Relaxed crystal structures

Ti2SeS2 (I4/mmm), relaxed in r2SCAN+rVV10:
{"group": "I4/mmm", "cell": {"a": 3.492, "c": 15.274}, "sites": [["Ti", "4e", 0, 0, 0.1548], ["Se", "2a", 0, 0, 0], ["S", "4e", 0, 0, 0.3253]]}

Ti2SeS2 (Cmc21), relaxed in r2SCAN+rVV10:
{"group": "Cmc2_1", "cell": {"a": 10.432, "b": 6.002, "c": 11.597}, "sites": [["Ti", "4a", 0, 0.1557, 0], ["Ti", "4a", 0, 0.1794, 0.2782], ["Ti", "8b", 0.167, 0.3222, 0.7773], ["Se", "8b", 0.1678, 0.3441, 0.1398], ["S", "4a", 0, 0.1522, 0.6545], ["S", "4a", 0, 0.4948, 0.8977], ["S", "8b", 0.1703, 0.0155, 0.3991]]}

Ti2SeS2 (Cmc21), relaxed in r2SCAN+rVV10:
{"group": "Cmc2_1", "cell": {"a": 3.452, "b": 17.959, "c": 11.564}, "sites": [["S", "4a", 0, -0.0009, -0.0023], ["Se", "4a", 0, 0.335, -0.0073], ["S", "4a", 0, 0.6716, 0], ["Se", "4a", 0, 0.1122, 0.2558], ["S", "4a", 0, 0.4463, 0.2541], ["S", "4a", 0, 0.7825, 0.2483], ["Ti", "4a", 0, 0.224, 0.1276], ["Ti", "4a", 0, 0.5577, 0.1192], ["Ti", "4a", 0, 0.895, 0.1234], ["Ti", "4a", 0, 0.8897, 0.3923]]}

Ti2S3 (Cmc21), relaxed in r2SCAN+rVV10:
{"group": "Cmc2_1", "cell": {"a": 3.418, "b": 17.718, "c": 11.481}, "sites": [["S", "4a", 0, -0.0024, -0.0039], ["S", "4a", 0, 0.3337, 0.0028], ["S", "4a", 0, 0.6733, -0.0023], ["S", "4a", 0, 0.1115, 0.2456], ["S", "4a", 0, 0.4462, 0.2529], ["S", "4a", 0, 0.7801, 0.2512], ["Ti", "4a", 0, 0.2225, 0.1278], ["Ti", "4a", 0, 0.5594, 0.1209], ["Ti", "4a", 0, 0.8913, 0.1197], ["Ti", "4a", 0, 0.8898, 0.3919]]}

Ti2SeS2 (Fddd), relaxed in r2SCAN+rVV10:
{"group": "Fddd", "origin": 1, "cell": {"a": 10.1, "b": 6.98, "c": 20.809}, "sites": [["Ti", "16g", 0, 0, 0.0912], ["Ti", "16g", 0, 0, 0.2472], ["Se", "16f", 0, 0.2599, 0], ["S", "32h", 0.004, 0.2559, 0.1669]]}

Ti2SeS2 (C2/c), relaxed in r2SCAN+rVV10:
{"group": "C2/c", "cell": {"a": 6.019, "b": 10.462, "c": 11.648, "beta": 88.89}, "sites": [["Ti", "4a", 0, 0, 0], ["Ti", "8f", -0.0017, 0.3259, 0.0018], ["Ti", "4e", 0, 0.3218, 0.25], ["Se", "8f", 0.3276, 0.0022, 0.1331], ["S", "8f", 0.3288, 0.3345, 0.123], ["S", "8f", 0.3277, 0.6642, 0.1247]]}

Ti2SeS2 (P-1), relaxed in r2SCAN+rVV10:
{"group": "P-1", "cell": {"a": 6.02, "b": 5.999, "c": 11.766, "alpha": 83.97, "beta": 100.42, "gamma": 119.81}, "sites": [["Ti", "1a", 0, 0, 0], ["Ti", "2i", 0.3413, 0.6791, -0.0009], ["Ti", "2i", 0.4262, 0.6806, 0.2782], ["Ti", "1f", 0.5, 0, 0.5], ["Ti", "2i", 0.1479, 0.3231, 0.5], ["Se", "2i", 0.0464, 0.3302, 0.1347], ["Se", "2i", 0.7139, 0.6616, 0.1353], ["S", "2i", 0.3717, -0.008, 0.1249], ["S", "2i", 0.7966, 0.0141, 0.3745], ["S", "2i", 0.12, 0.6752, 0.3749], ["S", "2i", 0.4609, 0.3365, 0.3818]]}

Ti2SeS2 (P-1), relaxed in r2SCAN+rVV10:
{"group": "P-1", "cell": {"a": 6.016, "b": 6.015, "c": 34.703, "alpha": 90.13, "beta": 89.96, "gamma": 119.98}, "sites": [["Ti", "1a", 0, 0, 0], ["Ti", "2i", 0.3333, 0.6669, -0.0014], ["S", "2i", 0.3305, -0.0061, 0.0411], ["S", "2i", 0.0075, 0.3383, 0.041], ["S", "2i", 0.6626, 0.6702, 0.041], ["Ti", "2i", 0.3338, 0.6707, 0.0877], ["S", "2i", 0.6716, 0.0075, 0.1207], ["S", "2i", -0.0047, 0.6685, 0.1207], ["S", "2i", 0.3339, 0.3314, 0.1225], ["Ti", "2i", 0.3335, 0.0038, 0.1622], ["Ti", "2i", -0.0186, 0.3228, 0.1623], ["Ti", "2i", 0.6857, 0.6763, 0.1622], ["S", "2i", -0.0059, -0.0078, 0.204], ["S", "2i", 0.3335, 0.67, 0.2019], ["S", "2i", 0.6728, 0.3319, 0.204], ["Ti", "2i", 0.3333, 0.3306, 0.2359], ["Se", "2i", 0.3336, -0.0026, 0.2859], ["Se", "2i", -0.002, 0.3334, 0.2859], ["Se", "2i", 0.6689, 0.6689, 0.2859], ["Ti", "2i", 0.667, 0.0007, 0.3312], ["Ti", "2i", 0.0002, 0.6676, 0.3314], ["Ti", "2i", 0.3338, 0.3338, 0.3309], ["Se", "2i", 0.0005, 0.004, 0.3765], ["Se", "2i", 0.336, 0.6681, 0.3765], ["Se", "2i", 0.6652, 0.3326, 0.3765], ["Ti", "2i", 0.0012, 0.6712, 0.4267], ["S", "2i", 0.3397, 0.0094, 0.4583], ["S", "2i", 0.0004, 0.3305, 0.4603], ["S", "2i", 0.6611, 0.6686, 0.4585], ["Ti", "1b", 0, 0, 0.5], ["Ti", "2i", 0.3515, 0.6782, 0.4998]]}

Ti2SeS2 (P21/m), relaxed in r2SCAN+rVV10:
{"group": "P2_1/m", "cell": {"a": 6.18, "b": 3.47, "c": 8.804, "beta": 103.88}, "sites": [["Ti", "2e", 0.2765, 0.25, 0.0021], ["Ti", "2e", 0.1373, 0.25, 0.663], ["S", "2e", 0.5203, 0.25, 0.8274], ["S", "2e", 0.9663, 0.25, 0.1576], ["Se", "2e", 0.7413, 0.25, 0.5054]]}

Ti2SeS2 (C2/m), relaxed in r2SCAN+rVV10:
{"group": "C2/m", "cell": {"a": 6.021, "b": 10.446, "c": 11.694, "beta": 99.04}, "sites": [["Ti", "2a", 0, 0, 0], ["Ti", "4g", 0, 0.3478, 0], ["Ti", "4i", 0.1036, 0, 0.2766], ["Ti", "2d", 0.5, 0, 0.5], ["Ti", "4h", 0.5, 0.3239, 0.5], ["S", "4i", 0.3659, 0, 0.1275], ["Se", "8j", 0.3744, 0.3304, 0.1339], ["S", "4i", 0.7957, 0, 0.3813], ["S", "8j", 0.8004, 0.331, 0.3749]]}

Ti2S3 (C2/m), relaxed in r2SCAN+rVV10:
{"group": "C2/m", "cell": {"a": 5.919, "b": 10.251, "c": 11.554, "beta": 99.89}, "sites": [["Ti", "2a", 0, 0, 0], ["Ti", "4g", 0, 0.3333, 0], ["Ti", "4i", 0.0924, 0, 0.2679], ["Ti", "2d", 0.5, 0, 0.5], ["Ti", "4h", 0.5, 0.3245, 0.5], ["S", "4i", 0.376, 0, 0.1274], ["S", "8j", 0.3762, 0.3336, 0.1273], ["S", "4i", 0.7887, 0, 0.3772], ["S", "8j", 0.7952, 0.33, 0.3712]]}

Ti2S3 (P21/m), relaxed in r2SCAN+rVV10:
{"group": "P2_1/m", "cell": {"a": 6.087, "b": 3.429, "c": 8.679, "beta": 103.56}, "sites": [["Ti", "2e", 0.2749, 0.25, 0.002], ["Ti", "2e", 0.1357, 0.25, 0.6524], ["S", "2e", 0.5211, 0.25, 0.8235], ["S", "2e", 0.969, 0.25, 0.1617], ["S", "2e", 0.7525, 0.25, 0.504]]}

Ti2SeS2 (C2/c), relaxed in HSE06+D3:
{"group": "C2/c", "cell": {"a": 6.024, "b": 10.494, "c": 11.647, "beta": 88.48}, "sites": [["Ti", "4a", 0, 0, 0], ["Ti", "8f", -0.0043, 0.3293, -0.0011], ["Ti", "4e", 0, 0.3217, 0.25], ["Se", "8f", 0.3265, 0.0021, 0.1327], ["S", "8f", 0.3257, 0.3339, 0.12], ["S", "8f", 0.3282, 0.6663, 0.1216]]}

Ti2SeS2 (C2/m), relaxed in HSE06+D3:
{"group": "C2/m", "cell": {"a": 5.905, "b": 10.256, "c": 11.43, "beta": 99.41}, "sites": [["Ti", "2a", 0, 0, 0], ["Ti", "4g", 0, 0.3503, 0], ["Ti", "4i", 0.1067, 0, 0.2807], ["Ti", "2d", 0.5, 0, 0.5], ["Ti", "4h", 0.5, 0.3258, 0.5], ["S", "4i", 0.3713, 0, 0.1319], ["Se", "8j", 0.3758, 0.3292, 0.1361], ["S", "4i", 0.7892, 0, 0.378], ["S", "8j", 0.8022, 0.3285, 0.373]]}

Ti2SeS2 (Cc), relaxed in r2SCAN+rVV10:
{"group": "Cc", "cell": {"a": 10.411, "b": 6.03, "c": 11.581, "beta": 91.08}, "sites": [["S", "4a", 0, -0.0082, 0], ["S", "4a", 0.329, -0.0057, 0.0002], ["S", "4a", 0.6665, -0.001, 0.0006], ["Se", "4a", 0.003, 0.328, 0.2545], ["S", "4a", 0.3381, 0.3274, 0.2494], ["Se", "4a", 0.6715, 0.3304, 0.2588], ["Ti", "4a", -0.002, 0.6733, 0.1211], ["Ti", "4a", 0.3307, 0.6507, 0.1215], ["Ti", "4a", 0.6749, 0.6642, 0.1218], ["Ti", "4a", -0.0038, 0.6727, 0.3975]]}

Ti2SeS2 (P21), relaxed in r2SCAN+rVV10:
{"group": "P2_1", "cell": {"a": 6.003, "b": 11.577, "c": 6.03, "beta": 119.84}, "sites": [["Ti", "2a", 0.013, -0.0008, 0.1557], ["Ti", "2a", 0.3157, 0.5, 0.4833], ["Ti", "2a", 0.3214, 0.2756, 0.8336], ["Ti", "2a", 0.3304, 0.9987, 0.8252], ["Se", "2a", 0.3235, 0.6324, 0.8323], ["Se", "2a", 0.3416, 0.1367, 0.497], ["S", "2a", 0.0124, 0.1272, 0.8337], ["S", "2a", 0.0152, 0.8782, 0.5006], ["S", "2a", 0.3251, 0.3769, 0.173], ["S", "2a", 0.342, 0.8793, 0.1698]]}
